Relaxed crystal structures

Tl2SeO4 (Pnma), relaxed in r2SCAN:
{"group": "Pnma", "cell": {"a": 8.004, "b": 5.914, "c": 11.179}, "sites": [["Tl", "4c", 0.6724, 0.25, 0.4213], ["Tl", "4c", 0.9893, 0.25, 0.7198], ["Se", "4c", 0.2062, 0.25, 0.4277], ["O", "4c", 0.0017, 0.25, 0.4095], ["O", "4c", 0.2579, 0.25, 0.5718], ["O", "8d", 0.2873, 0.019, 0.367]]}

ZnGa2O4 (Fd-3m), relaxed in HSEsol:
{"group": "Fd-3m", "origin": 2, "cell": {"a": 8.263}, "sites": [["Zn", "8a", 0.125, 0.125, 0.125], ["Ga", "16d", 0.5, 0.5, 0.5], ["O", "32e", 0.2617, 0.2617, 0.2617]]}

Zn2SiO4 (I-42d), relaxed in HSEsol:
{"group": "I-42d", "cell": {"a": 6.966, "c": 6.411}, "sites": [["Zn", "8d", 0.1561, 0.25, 0.125], ["Si", "4b", 0, 0, 0.5], ["O", "16e", 0.3065, 0.4851, 0.1421]]}

Ac2ZnO4 (P42/ncm), relaxed in r2SCAN:
{"group": "P4_2/ncm", "origin": 2, "cell": {"a": 5.629, "c": 13.267}, "sites": [["Ac", "8i", 0.9929, 0.9929, 0.3633], ["Zn", "4d", 0, 0, 0], ["O", "4a", 0.75, 0.25, 0], ["O", "4e", 0.25, 0.25, 0.9884], ["O", "8i", 0.0291, 0.0291, 0.1781]]}

Ac2CdO4 (Pbca), relaxed in r2SCAN:
{"group": "Pbca", "cell": {"a": 5.959, "b": 6.357, "c": 12.955}, "sites": [["Ac", "8c", 0.0014, 0.0753, 0.3561], ["Cd", "4a", 0, 0, 0], ["O", "8c", 0.1917, 0.3086, 0.0352], ["O", "8c", 0.8851, 0.9477, 0.1832]]}

SrAu2O4 (I41/a), relaxed in HSEsol:
{"group": "I4_1/a", "origin": 2, "cell": {"a": 6.151, "c": 10.053}, "sites": [["Au", "8c", 0, 0, 0], ["Sr", "4b", 0, 0.25, 0.625], ["O", "16f", 0.1508, 0.0287, 0.8272]]}

HgAl2O4 (Fd-3m), relaxed in HSEsol:
{"group": "Fd-3m", "origin": 2, "cell": {"a": 8.385}, "sites": [["Hg", "8a", 0.125, 0.125, 0.125], ["Al", "16d", 0.5, 0.5, 0.5], ["O", "32e", 0.2718, 0.2718, 0.2718]]}
